Relaxed structures from a DFT study of these cases:
- dichlorodimethylsilane adsorbed on amorphous Si3N4 with 4.3 NH2 and 4.3 NH per nm²
- the reaction N-H* + SiMe2Cl2 → N-SiMe2Cl* + HCl (SiMe2Cl2 = dichlorodimethylsilane) on amorphous Si3N4 with 4.3 NH2 and 4.3 NH per nm²
- the reaction SiMe2Cl2 → SiC2H6Cl* + Cl* (SiMe2Cl2 = dichlorodimethylsilane) on amorphous Si3N4 with 4.3 NH2 and 4.3 NH per nm²

They can include metastable forms and reference structures, such as a clean host or a free molecule. Learned potentials proposed many of the starting structures, and made any amorphous part.

A slab (C2Cl2H34N46Si32), relaxed in r2SCAN+rVV10 with the first 39 atoms held:
116
Lattice="10.7284 0 0 0.5929 10.8538 0 0 0 30" pbc="T T F"
H 2.188 4.547 6
H 5.754 2.33 6.18
H 10.494 4.26 6.169
H 3.997 7.335 6.398
H 6.981 8.052 6.418
H 3.483 2.948 6.589
H 6.258 10.457 6.727
H 5.228 4.858 6.786
Si 1.007 4.578 6.898
H 1.956 8.568 7.009
H 10.335 1.802 7.178
N 3.734 6.919 7.282
Si 5.192 1.868 7.478
N 3.711 2.662 7.536
N 8.811 6.255 7.483
H 2.967 10.382 7.474
N 5.474 0.144 7.553
H 8.732 0.884 7.606
H 11.187 8.916 7.608
N 0.959 6.191 7.706
Si 7.428 7.49 7.714
N 8.138 0.096 7.828
Si 4.791 5.75 7.882
Si 2.231 7.385 7.867
N 10.335 8.554 8.019
N 1.193 3.546 8.276
Si 10.277 6.88 8.401
N 3.258 10.443 8.433
Si 10.619 2.415 8.501
N 6.178 6.616 8.522
Si 6.696 0.455 8.708
N 6.376 2.136 8.84
Si 2.89 3.427 8.774
Si 9.291 9.658 8.783
Si 8.696 4.95 8.914
N 7.897 8.588 8.904
N 9.094 3.269 8.985
N 3.942 4.813 9.137
N 2.371 7.853 9.543
Si 2.263 0.795 9.617
N 0.541 1.137 9.558
Si 3.484 9.261 9.63
Si 7.498 3.028 9.839
N 9.794 5.969 9.782
N 7.276 4.741 9.896
N 3.079 2.261 9.998
N 4.98 8.627 9.996
Si 6.638 8.92 10.037
Si 6.424 6.2 10.216
N 7.103 10.532 10.342
N 9.648 10.523 10.314
Si 3.923 5.087 10.827
N 3.426 10.559 10.811
Si 10.53 0.271 10.898
Si 1.969 7.058 11.101
N 7.027 7.595 11.104
N 5.013 6.28 11.246
N 2.3 5.334 11.291
Si 10.029 5.748 11.438
N 7.793 2.459 11.459
Si 8.427 10.337 11.507
Si 3.651 2.447 11.626
N 4.64 3.785 11.601
Si 4.71 7.943 11.611
N 0.965 9.683 11.611
N 11.111 7.048 11.748
N 10.507 4.114 11.789
N 3.041 7.986 12.137
N 4.739 1.269 12.251
N 10.494 1.359 12.267
Si 9.442 2.763 12.273
Si 4.378 10.705 12.269
Si 1.423 4.235 12.375
Si 10.642 8.569 12.413
N 8.965 8.862 12.369
Si 6.455 1.774 12.544
H 5.11 4.002 12.476
N 8.738 6.038 12.523
Si 7.915 7.517 12.549
N 2.217 2.699 12.58
N 5.261 9.275 12.59
Si 2.148 9.355 12.83
N 7.383 0.384 12.892
H 8.517 5.314 13.195
Si 1.276 1.383 13.263
N 2.942 10.815 13.326
H 5.784 9.129 13.447
H 7.866 10.676 13.722
N 6.223 2.89 13.824
N 9.081 3.19 13.922
N 0.875 8.774 13.865
N 1.273 4.821 14.007
N 7.027 7.639 14.038
H 0.862 5.741 14.11
H 7.045 3.335 14.213
H 6.32 6.929 14.193
H 9.84 3.744 14.311
H 8.928 2.392 14.53
H 5.506 2.688 14.504
H 0.995 8.033 14.542
H 2.118 4.779 14.564
H 7.638 7.646 14.848
N 0.849 1.613 14.914
H 9.702 10.427 15.023
H 0.638 2.557 15.205
H 1.541 1.218 15.536
H 8.174 10.101 15.902
C 9.219 10.4 16.002
H 1.667 9.613 16.266
H 8.662 0.549 16.436
Cl 9.853 7.288 16.365
Si 10.134 9.226 17.086
C 1.213 9.553 17.257
H 1.705 8.775 17.843
H 1.356 10.509 17.765
Cl 9.278 9.24 18.963

A slab (C2Cl2H34N46Si32), relaxed in r2SCAN+rVV10 with the first 39 atoms held:
116
Lattice="10.7284 0 0 0.5929 10.8538 0 0 0 30" pbc="T T F"
H 2.188 4.547 6
H 5.754 2.33 6.18
H 10.494 4.26 6.169
H 3.997 7.335 6.398
H 6.981 8.052 6.418
H 3.483 2.948 6.589
H 6.258 10.457 6.727
H 5.228 4.858 6.786
Si 1.007 4.578 6.898
H 1.956 8.568 7.009
H 10.335 1.802 7.178
N 3.734 6.919 7.282
Si 5.192 1.868 7.478
N 3.711 2.662 7.536
N 8.811 6.255 7.483
H 2.967 10.382 7.474
N 5.474 0.144 7.553
H 8.732 0.884 7.606
H 11.187 8.916 7.608
N 0.959 6.191 7.706
Si 7.428 7.49 7.714
N 8.138 0.096 7.828
Si 4.791 5.75 7.882
Si 2.231 7.385 7.867
N 10.335 8.554 8.019
N 1.193 3.546 8.276
Si 10.277 6.88 8.401
N 3.258 10.443 8.433
Si 10.619 2.415 8.501
N 6.178 6.616 8.522
Si 6.696 0.455 8.708
N 6.376 2.136 8.84
Si 2.89 3.427 8.774
Si 9.291 9.658 8.783
Si 8.696 4.95 8.914
N 7.897 8.588 8.904
N 9.094 3.269 8.985
N 3.942 4.813 9.137
N 2.371 7.853 9.543
Si 2.254 0.791 9.62
N 0.533 1.134 9.566
Si 3.488 9.259 9.629
Si 7.492 3.034 9.842
N 9.801 5.955 9.788
N 7.273 4.746 9.886
N 3.075 2.254 9.991
N 4.984 8.634 9.994
Si 6.641 8.924 10.04
Si 6.429 6.204 10.219
N 7.106 10.537 10.343
N 9.653 10.5 10.322
Si 3.927 5.091 10.823
N 3.397 10.547 10.823
Si 10.509 0.291 10.913
Si 1.971 7.054 11.077
N 7.017 7.607 11.123
N 5.015 6.28 11.241
N 2.304 5.343 11.28
N 7.776 2.48 11.463
Si 10.027 5.754 11.456
Si 8.417 10.333 11.516
Si 3.647 2.451 11.615
N 4.638 3.786 11.591
Si 4.731 7.942 11.612
N 11.104 7.086 11.694
N 0.936 9.723 11.711
N 10.518 4.132 11.868
N 3.042 7.986 12.1
N 4.729 1.269 12.232
N 10.466 1.38 12.269
Si 9.412 2.79 12.295
Si 4.372 10.712 12.278
Si 1.453 4.28 12.409
Si 10.615 8.563 12.385
N 8.963 8.86 12.368
Si 6.44 1.771 12.547
H 5.099 3.996 12.473
N 8.71 6.034 12.512
N 2.219 2.707 12.567
Si 7.907 7.523 12.58
N 5.235 9.28 12.599
Si 2.206 9.353 12.796
N 7.328 0.356 12.88
Si 1.255 1.429 13.232
H 8.629 5.371 13.275
N 2.916 10.832 13.336
H 5.771 9.135 13.45
N 6.176 2.871 13.827
H 8.151 10.83 13.789
N 8.977 3.183 13.93
N 1.45 5.138 13.904
H 1.298 7.51 13.916
N 0.987 8.494 13.901
N 7.085 7.709 14.073
H 6.925 3.436 14.198
H 2.313 5.584 14.202
H 8.555 2.402 14.426
H 9.83 3.382 14.445
H 5.427 2.698 14.478
H 6.487 6.994 14.463
H 1.058 4.66 14.706
N 0.766 1.924 14.804
H 7.597 8.189 14.803
H 10.767 1.344 15.213
Cl 9.79 10.164 15.414
H 1.527 1.995 15.469
Cl 2.943 7.534 15.731
Si 0.911 8.769 15.719
H 10.096 6.867 15.769
H 2.596 10.514 16.09
C 10.634 7.432 16.536
C 1.81 10.073 16.705
H 0.541 6.741 17.088
H 1.146 10.85 17.08
H 9.894 7.87 17.207
H 2.301 9.567 17.537

A slab (C2Cl2H34N46Si32), relaxed in r2SCAN+rVV10 with the first 39 atoms held:
116
Lattice="10.7284 0 0 0.5929 10.8538 0 0 0 30" pbc="T T F"
H 2.188 4.547 6
H 5.754 2.33 6.18
H 10.494 4.26 6.169
H 3.997 7.335 6.398
H 6.981 8.052 6.418
H 3.483 2.948 6.589
H 6.258 10.457 6.727
H 5.228 4.858 6.786
Si 1.007 4.578 6.898
H 1.956 8.568 7.009
H 10.335 1.802 7.178
N 3.734 6.919 7.282
Si 5.192 1.868 7.478
N 3.711 2.662 7.536
N 8.811 6.255 7.483
H 2.967 10.382 7.474
N 5.474 0.144 7.553
H 8.732 0.884 7.606
H 11.187 8.916 7.608
N 0.959 6.191 7.706
Si 7.428 7.49 7.714
N 8.138 0.096 7.828
Si 4.791 5.75 7.882
Si 2.231 7.385 7.867
N 10.335 8.554 8.019
N 1.193 3.546 8.276
Si 10.277 6.88 8.401
N 3.258 10.443 8.433
Si 10.619 2.415 8.501
N 6.178 6.616 8.522
Si 6.696 0.455 8.708
N 6.376 2.136 8.84
Si 2.89 3.427 8.774
Si 9.291 9.658 8.783
Si 8.696 4.95 8.914
N 7.897 8.588 8.904
N 9.094 3.269 8.985
N 3.942 4.813 9.137
N 2.371 7.853 9.543
Si 2.261 0.795 9.616
N 0.54 1.137 9.561
Si 3.485 9.261 9.629
Si 7.496 3.029 9.836
N 9.801 5.962 9.787
N 7.274 4.74 9.892
N 3.074 2.262 9.999
N 4.979 8.626 9.999
Si 6.639 8.917 10.039
Si 6.424 6.2 10.217
N 7.102 10.531 10.343
N 9.646 10.522 10.314
Si 3.919 5.097 10.823
N 3.426 10.558 10.807
Si 10.526 0.266 10.897
Si 1.962 7.069 11.1
N 7.036 7.59 11.099
N 5.012 6.283 11.25
N 2.293 5.347 11.27
Si 10.035 5.742 11.448
N 7.787 2.456 11.455
Si 8.425 10.339 11.508
Si 3.653 2.448 11.623
N 4.631 3.792 11.598
Si 4.702 7.945 11.615
N 0.967 9.68 11.608
N 10.525 4.108 11.818
N 11.108 7.053 11.758
N 3.034 7.992 12.142
N 4.74 1.267 12.238
N 10.482 1.354 12.269
Si 9.432 2.771 12.272
Si 4.378 10.705 12.263
Si 1.458 4.26 12.385
Si 10.637 8.577 12.418
N 8.961 8.865 12.366
Si 6.45 1.772 12.536
H 5.092 4.01 12.477
N 8.727 6.023 12.514
Si 7.922 7.512 12.543
N 2.225 2.7 12.588
N 5.26 9.276 12.589
Si 2.145 9.367 12.839
N 7.383 0.387 12.897
Si 1.269 1.399 13.228
H 8.58 5.324 13.235
N 2.943 10.832 13.316
H 5.77 9.112 13.452
H 7.849 10.668 13.719
N 6.189 2.873 13.817
N 9.006 3.201 13.903
N 1.559 4.992 13.948
N 0.856 8.816 13.874
H 1.182 5.929 14.015
N 7.049 7.656 14.037
H 6.915 3.468 14.184
H 6.466 6.864 14.286
H 8.55 2.454 14.415
H 9.849 3.427 14.42
H 5.432 2.711 14.461
H 3.894 6.557 14.568
H 0.952 8.158 14.633
H 1.228 4.419 14.713
N 0.788 1.838 14.835
H 7.652 7.837 14.831
H 10.746 1.282 15.187
H 3.542 3.605 15.257
H 1.552 1.749 15.495
C 3.889 6.82 15.629
H 4.515 7.698 15.792
H 2.86 7.078 15.891
C 3.604 3.783 16.334
Cl 6.483 5.134 16.4
H 2.584 3.813 16.723
Si 4.44 5.399 16.667
H 4.134 2.964 16.824
Cl 4.176 5.878 18.653

A slab (C2Cl2H34N46Si32), relaxed in r2SCAN+rVV10 with the first 39 atoms held:
116
Lattice="10.7284 0 0 0.5929 10.8538 0 0 0 30" pbc="T T F"
H 2.188 4.547 6
H 5.754 2.33 6.18
H 10.494 4.26 6.169
H 3.997 7.335 6.398
H 6.981 8.052 6.418
H 3.483 2.948 6.589
H 6.258 10.457 6.727
H 5.228 4.858 6.786
Si 1.007 4.578 6.898
H 1.956 8.568 7.009
H 10.335 1.802 7.178
N 3.734 6.919 7.282
Si 5.192 1.868 7.478
N 3.711 2.662 7.536
N 8.811 6.255 7.483
H 2.967 10.382 7.474
N 5.474 0.144 7.553
H 8.732 0.884 7.606
H 11.187 8.916 7.608
N 0.959 6.191 7.706
Si 7.428 7.49 7.714
N 8.138 0.096 7.828
Si 4.791 5.75 7.882
Si 2.231 7.385 7.867
N 10.335 8.554 8.019
N 1.193 3.546 8.276
Si 10.277 6.88 8.401
N 3.258 10.443 8.433
Si 10.619 2.415 8.501
N 6.178 6.616 8.522
Si 6.696 0.455 8.708
N 6.376 2.136 8.84
Si 2.89 3.427 8.774
Si 9.291 9.658 8.783
Si 8.696 4.95 8.914
N 7.897 8.588 8.904
N 9.094 3.269 8.985
N 3.942 4.813 9.137
N 2.371 7.853 9.543
Si 2.262 0.795 9.617
N 0.54 1.139 9.561
Si 3.485 9.26 9.629
Si 7.496 3.029 9.839
N 9.803 5.96 9.786
N 7.274 4.74 9.892
N 3.078 2.261 9.997
N 4.979 8.625 9.998
Si 6.637 8.918 10.037
Si 6.422 6.198 10.216
N 7.099 10.531 10.343
N 9.642 10.528 10.313
Si 3.916 5.095 10.823
N 3.428 10.558 10.809
Si 10.523 0.272 10.894
Si 1.963 7.066 11.099
N 7.029 7.591 11.1
N 5.01 6.281 11.248
N 2.29 5.344 11.266
Si 10.042 5.741 11.448
N 7.787 2.459 11.46
Si 8.422 10.344 11.507
Si 3.651 2.446 11.623
N 4.63 3.791 11.598
Si 4.704 7.942 11.613
N 0.966 9.683 11.595
N 10.531 4.111 11.828
N 11.11 7.056 11.755
N 3.034 7.992 12.139
N 4.74 1.267 12.243
N 10.478 1.353 12.271
Si 9.435 2.775 12.277
Si 4.378 10.704 12.265
Si 1.468 4.26 12.4
Si 10.635 8.581 12.408
N 8.958 8.865 12.361
Si 6.448 1.776 12.544
H 5.078 4.023 12.478
N 8.73 6.025 12.509
Si 7.924 7.51 12.536
N 2.222 2.691 12.584
N 5.257 9.273 12.594
Si 2.141 9.369 12.825
N 7.382 0.389 12.899
Si 1.266 1.396 13.228
H 8.582 5.325 13.228
N 2.941 10.828 13.317
H 5.792 9.123 13.443
H 7.851 10.67 13.721
N 6.191 2.865 13.837
N 9.007 3.208 13.908
N 0.852 8.821 13.863
N 1.608 4.973 13.957
N 7.048 7.641 14.035
H 1.25 5.908 14.094
H 6.916 3.464 14.197
H 6.392 6.893 14.232
H 8.582 2.45 14.431
H 5.374 2.78 14.419
H 9.847 3.473 14.414
H 0.917 8.148 14.614
H 3.511 7.323 14.703
N 0.78 1.82 14.834
H 1.395 4.39 14.755
H 7.656 7.744 14.839
H 10.714 1.294 15.176
H 1.528 1.726 15.512
C 3.917 7.156 15.705
H 4.06 6.082 15.83
H 4.885 7.659 15.775
H 2.092 9.926 15.983
Cl 0.968 6.881 16.901
C 2.537 9.65 16.942
Si 2.811 7.827 17.019
H 3.493 10.17 17.038
H 1.88 9.978 17.749
Cl 3.605 7.342 18.857

A slab (C2Cl2H34N46Si32), relaxed in r2SCAN+rVV10 with the first 39 atoms held:
116
Lattice="10.7284 0 0 0.5929 10.8538 0 0 0 30" pbc="T T F"
H 2.188 4.547 6
H 5.754 2.33 6.18
H 10.494 4.26 6.169
H 3.997 7.335 6.398
H 6.981 8.052 6.418
H 3.483 2.948 6.589
H 6.258 10.457 6.727
H 5.228 4.858 6.786
Si 1.007 4.578 6.898
H 1.956 8.568 7.009
H 10.335 1.802 7.178
N 3.734 6.919 7.282
Si 5.192 1.868 7.478
N 3.711 2.662 7.536
N 8.811 6.255 7.483
H 2.967 10.382 7.474
N 5.474 0.144 7.553
H 8.732 0.884 7.606
H 11.187 8.916 7.608
N 0.959 6.191 7.706
Si 7.428 7.49 7.714
N 8.138 0.096 7.828
Si 4.791 5.75 7.882
Si 2.231 7.385 7.867
N 10.335 8.554 8.019
N 1.193 3.546 8.276
Si 10.277 6.88 8.401
N 3.258 10.443 8.433
Si 10.619 2.415 8.501
N 6.178 6.616 8.522
Si 6.696 0.455 8.708
N 6.376 2.136 8.84
Si 2.89 3.427 8.774
Si 9.291 9.658 8.783
Si 8.696 4.95 8.914
N 7.897 8.588 8.904
N 9.094 3.269 8.985
N 3.942 4.813 9.137
N 2.371 7.853 9.543
Si 2.26 0.795 9.615
N 0.538 1.137 9.561
Si 3.484 9.26 9.628
Si 7.496 3.029 9.838
N 9.803 5.96 9.788
N 7.274 4.741 9.891
N 3.077 2.26 9.997
N 4.978 8.626 9.998
Si 6.637 8.917 10.038
Si 6.423 6.199 10.215
N 7.1 10.53 10.344
N 9.643 10.518 10.316
Si 3.916 5.098 10.823
N 3.422 10.557 10.808
Si 10.522 0.269 10.897
Si 1.961 7.069 11.099
N 7.035 7.59 11.098
N 5.012 6.283 11.248
N 2.29 5.348 11.263
N 7.788 2.461 11.457
Si 10.042 5.742 11.451
Si 8.422 10.339 11.511
Si 3.651 2.448 11.623
N 4.63 3.793 11.597
Si 4.699 7.943 11.613
N 0.962 9.683 11.611
N 10.533 4.113 11.833
N 11.108 7.058 11.759
N 3.033 7.994 12.139
N 4.74 1.268 12.242
N 10.477 1.354 12.268
Si 9.434 2.776 12.276
Si 4.377 10.705 12.258
Si 1.471 4.265 12.399
Si 10.634 8.578 12.424
N 8.956 8.863 12.378
Si 6.45 1.781 12.542
H 5.075 4.023 12.479
N 8.731 6.024 12.514
Si 7.919 7.505 12.54
N 2.222 2.695 12.579
N 5.258 9.275 12.589
Si 2.144 9.368 12.833
N 7.383 0.392 12.897
Si 1.265 1.405 13.226
H 8.581 5.317 13.226
N 2.943 10.832 13.318
H 5.786 9.118 13.44
H 7.859 10.677 13.723
N 6.19 2.868 13.834
N 8.997 3.209 13.904
N 0.861 8.817 13.877
N 1.629 4.989 13.95
N 7.024 7.621 14.031
H 1.333 5.948 14.058
H 6.908 3.484 14.181
H 6.357 6.877 14.207
H 8.546 2.454 14.41
H 5.373 2.794 14.42
H 9.849 3.421 14.418
H 0.965 8.148 14.627
N 0.767 1.857 14.816
H 1.391 4.431 14.758
H 7.625 7.698 14.842
H 5.142 0.106 14.867
H 10.76 1.28 15.205
H 1.527 1.91 15.484
H 2.804 10.378 15.882
C 6.068 10.78 15.892
H 6.283 9.716 16.007
H 6.389 0.498 16.061
Cl 3.736 2.456 16.637
C 3.171 10.34 16.911
Si 4.138 0.458 17.044
H 3.367 9.299 17.177
H 2.404 10.726 17.584
Cl 4.836 0.377 18.979

A slab (C2Cl2H34N46Si32), relaxed in r2SCAN+rVV10 with the first 39 atoms held:
116
Lattice="10.7284 0 0 0.5929 10.8538 0 0 0 30" pbc="T T F"
H 2.188 4.547 6
H 5.754 2.33 6.18
H 10.494 4.26 6.169
H 3.997 7.335 6.398
H 6.981 8.052 6.418
H 3.483 2.948 6.589
H 6.258 10.457 6.727
H 5.228 4.858 6.786
Si 1.007 4.578 6.898
H 1.956 8.568 7.009
H 10.335 1.802 7.178
N 3.734 6.919 7.282
Si 5.192 1.868 7.478
N 3.711 2.662 7.536
N 8.811 6.255 7.483
H 2.967 10.382 7.474
N 5.474 0.144 7.553
H 8.732 0.884 7.606
H 11.187 8.916 7.608
N 0.959 6.191 7.706
Si 7.428 7.49 7.714
N 8.138 0.096 7.828
Si 4.791 5.75 7.882
Si 2.231 7.385 7.867
N 10.335 8.554 8.019
N 1.193 3.546 8.276
Si 10.277 6.88 8.401
N 3.258 10.443 8.433
Si 10.619 2.415 8.501
N 6.178 6.616 8.522
Si 6.696 0.455 8.708
N 6.376 2.136 8.84
Si 2.89 3.427 8.774
Si 9.291 9.658 8.783
Si 8.696 4.95 8.914
N 7.897 8.588 8.904
N 9.094 3.269 8.985
N 3.942 4.813 9.137
N 2.371 7.853 9.543
Si 2.274 0.802 9.614
N 0.551 1.143 9.557
Si 3.481 9.262 9.635
Si 7.489 3.039 9.832
N 9.797 5.964 9.784
N 7.275 4.748 9.895
N 3.096 2.269 10.004
N 4.978 8.639 9.999
Si 6.632 8.922 10.039
Si 6.416 6.209 10.215
N 7.108 10.536 10.341
N 9.655 10.529 10.303
Si 3.918 5.085 10.824
N 3.428 10.571 10.81
Si 10.54 0.262 10.889
Si 1.969 7.06 11.105
N 7.012 7.601 11.115
N 4.994 6.29 11.207
N 2.293 5.332 11.282
Si 10.02 5.755 11.445
N 7.762 2.488 11.471
Si 8.441 10.32 11.493
Si 3.639 2.469 11.641
Si 4.71 7.941 11.622
N 0.968 9.678 11.609
N 4.64 3.81 11.678
N 10.492 4.12 11.816
N 11.107 7.048 11.753
N 3.036 7.996 12.132
N 4.731 1.282 12.259
N 10.49 1.354 12.253
Si 9.448 2.751 12.262
N 8.971 8.857 12.348
Si 4.366 10.703 12.27
Si 1.421 4.257 12.395
Si 10.644 8.57 12.42
Si 6.442 1.723 12.502
N 8.731 6.054 12.531
N 2.203 2.708 12.582
H 4.755 4.215 12.62
Si 7.9 7.537 12.567
N 5.253 9.287 12.591
Si 2.144 9.353 12.841
N 7.393 0.371 12.869
H 8.393 5.319 13.132
Si 1.271 1.396 13.259
N 2.93 10.826 13.323
H 5.774 9.122 13.451
H 7.929 10.69 13.723
N 0.862 8.796 13.872
N 6.428 2.685 14.045
N 9.061 3.053 13.958
H 5.923 3.606 13.988
N 1.326 4.86 14.016
N 7.038 7.695 14.042
H 7.496 2.954 14.128
H 0.836 5.744 14.095
H 9.557 3.876 14.29
H 6.364 6.973 14.303
H 2.249 4.986 14.434
H 9.444 2.284 14.516
Cl 4.801 5.274 14.561
H 0.977 8.12 14.613
H 7.591 7.957 14.846
N 0.785 1.732 14.877
H 3.734 1.104 15.178
H 0.972 2.681 15.181
H 3.607 2.852 15.464
H 1.13 1.072 15.559
Si 5.912 2.133 15.69
C 4.092 1.931 15.794
Cl 6.78 0.274 16.036
H 6.273 4.3 16.742
H 3.81 1.734 16.831
H 7.766 3.332 16.769
C 6.682 3.299 16.893
H 6.469 2.976 17.914

A slab (H28N46Si31), relaxed in r2SCAN+rVV10 with the first 39 atoms held:
105
Lattice="10.7284 0 0 0.5929 10.8538 0 0 0 30" pbc="T T F"
H 2.188 4.547 6
H 5.754 2.33 6.18
H 10.494 4.26 6.169
H 3.997 7.335 6.398
H 6.981 8.052 6.418
H 3.483 2.948 6.589
H 6.258 10.457 6.727
H 5.228 4.858 6.786
Si 1.007 4.578 6.898
H 1.956 8.568 7.009
H 10.335 1.802 7.178
N 3.734 6.919 7.282
Si 5.192 1.868 7.478
N 3.711 2.662 7.536
N 8.811 6.255 7.483
H 2.967 10.382 7.474
N 5.474 0.144 7.553
H 8.732 0.884 7.606
H 11.187 8.916 7.608
N 0.959 6.191 7.706
Si 7.428 7.49 7.714
N 8.138 0.096 7.828
Si 4.791 5.75 7.882
Si 2.231 7.385 7.867
N 10.335 8.554 8.019
N 1.193 3.546 8.276
Si 10.277 6.88 8.401
N 3.258 10.443 8.433
Si 10.619 2.415 8.501
N 6.178 6.616 8.522
Si 6.696 0.455 8.708
N 6.376 2.136 8.84
Si 2.89 3.427 8.774
Si 9.291 9.658 8.783
Si 8.696 4.95 8.914
N 7.897 8.588 8.904
N 9.094 3.269 8.985
N 3.942 4.813 9.137
N 2.371 7.853 9.543
Si 2.26 0.794 9.616
N 0.539 1.137 9.561
Si 3.486 9.261 9.628
Si 7.497 3.029 9.837
N 9.802 5.957 9.785
N 7.272 4.739 9.889
N 3.076 2.261 9.997
N 4.979 8.625 10
Si 6.639 8.917 10.039
Si 6.425 6.199 10.216
N 7.1 10.531 10.344
N 9.644 10.521 10.316
Si 3.918 5.097 10.823
N 3.427 10.558 10.807
Si 10.523 0.27 10.898
Si 1.959 7.072 11.097
N 7.037 7.589 11.097
N 5.013 6.282 11.249
N 2.295 5.35 11.276
Si 10.04 5.744 11.449
N 7.789 2.459 11.458
Si 8.423 10.341 11.51
Si 3.648 2.447 11.624
N 4.626 3.792 11.599
Si 4.701 7.943 11.615
N 0.965 9.688 11.616
N 11.103 7.065 11.736
N 10.532 4.112 11.827
N 3.032 7.987 12.148
N 4.738 1.269 12.243
N 10.476 1.356 12.271
Si 9.436 2.778 12.276
Si 4.376 10.704 12.263
Si 1.46 4.266 12.397
Si 10.636 8.576 12.417
N 8.957 8.867 12.374
Si 6.448 1.777 12.538
H 5.094 4.013 12.472
N 8.719 6.019 12.501
Si 7.923 7.509 12.539
N 2.217 2.694 12.583
N 5.263 9.276 12.586
Si 2.14 9.363 12.844
N 7.383 0.393 12.901
Si 1.265 1.394 13.227
H 8.62 5.348 13.254
N 2.944 10.827 13.318
H 5.759 9.114 13.456
H 7.832 10.666 13.715
N 6.195 2.883 13.82
N 9.016 3.21 13.91
N 1.482 5.022 13.95
N 0.857 8.794 13.875
H 1.961 5.907 14.027
N 7.045 7.635 14.037
H 6.949 3.447 14.183
H 6.434 6.86 14.265
H 8.628 2.441 14.445
H 5.415 2.757 14.443
H 9.849 3.521 14.403
H 0.958 8.07 14.573
N 0.785 1.809 14.838
H 1.651 4.434 14.751
H 7.644 7.811 14.835
H 10.704 1.291 15.157
H 1.528 1.651 15.508

A slab (C2ClH33N46Si32), relaxed in r2SCAN+rVV10 with the first 39 atoms held:
114
Lattice="10.7284 0 0 0.5929 10.8538 0 0 0 30" pbc="T T F"
H 2.188 4.547 6
H 5.754 2.33 6.18
H 10.494 4.26 6.169
H 3.997 7.335 6.398
H 6.981 8.052 6.418
H 3.483 2.948 6.589
H 6.258 10.457 6.727
H 5.228 4.858 6.786
Si 1.007 4.578 6.898
H 1.956 8.568 7.009
H 10.335 1.802 7.178
N 3.734 6.919 7.282
Si 5.192 1.868 7.478
N 3.711 2.662 7.536
N 8.811 6.255 7.483
H 2.967 10.382 7.474
N 5.474 0.144 7.553
H 8.732 0.884 7.606
H 11.187 8.916 7.608
N 0.959 6.191 7.706
Si 7.428 7.49 7.714
N 8.138 0.096 7.828
Si 4.791 5.75 7.882
Si 2.231 7.385 7.867
N 10.335 8.554 8.019
N 1.193 3.546 8.276
Si 10.277 6.88 8.401
N 3.258 10.443 8.433
Si 10.619 2.415 8.501
N 6.178 6.616 8.522
Si 6.696 0.455 8.708
N 6.376 2.136 8.84
Si 2.89 3.427 8.774
Si 9.291 9.658 8.783
Si 8.696 4.95 8.914
N 7.897 8.588 8.904
N 9.094 3.269 8.985
N 3.942 4.813 9.137
N 2.371 7.853 9.543
Si 2.262 0.794 9.617
N 0.539 1.139 9.562
Si 3.486 9.26 9.63
Si 7.494 3.031 9.839
N 9.803 5.956 9.787
N 7.273 4.742 9.89
N 3.079 2.259 9.995
N 4.979 8.625 10.003
Si 6.639 8.917 10.042
Si 6.426 6.202 10.218
N 7.099 10.532 10.346
N 9.641 10.52 10.314
Si 3.92 5.096 10.822
N 3.424 10.558 10.812
Si 10.522 0.267 10.891
Si 1.964 7.061 11.09
N 7.039 7.592 11.105
N 5.013 6.283 11.249
N 2.291 5.343 11.259
Si 10.036 5.736 11.45
N 7.782 2.465 11.459
Si 8.42 10.341 11.511
Si 3.651 2.447 11.621
N 4.631 3.791 11.598
Si 4.699 7.942 11.621
N 0.97 9.672 11.581
N 11.108 7.055 11.74
N 10.529 4.11 11.841
N 3.027 7.99 12.136
N 4.734 1.268 12.244
N 10.473 1.344 12.273
Si 9.428 2.77 12.281
Si 4.373 10.705 12.27
Si 1.472 4.264 12.398
Si 10.635 8.573 12.383
N 8.966 8.868 12.374
Si 6.444 1.774 12.548
H 5.077 4.022 12.479
N 8.72 6.02 12.51
N 2.218 2.691 12.574
Si 7.925 7.513 12.552
N 5.247 9.274 12.597
Si 2.143 9.365 12.816
N 7.368 0.381 12.891
Si 1.26 1.405 13.227
H 8.601 5.332 13.247
N 2.924 10.825 13.321
H 5.783 9.121 13.444
N 6.189 2.857 13.844
H 7.99 10.742 13.771
N 8.999 3.189 13.915
N 1.641 5.006 13.939
N 0.871 8.746 13.861
H 1.4 5.985 14.022
N 7.078 7.671 14.053
H 6.915 3.453 14.208
H 8.576 2.421 14.428
H 5.367 2.779 14.419
H 9.848 3.426 14.422
H 6.529 6.893 14.393
H 1.342 4.477 14.746
N 0.79 1.866 14.825
H 7.612 8.071 14.813
H 10.755 1.329 15.224
H 9.715 6.782 15.336
H 1.559 1.86 15.484
Si 0.498 8.737 15.503
Cl 9.718 10.193 15.885
C 10.439 7.149 16.069
H 0.474 6.377 16.192
H 2.389 10.153 16.179
H 2.732 8.445 16.454
C 1.96 9.215 16.536
H 9.929 7.275 17.026
H 1.695 9.324 17.589
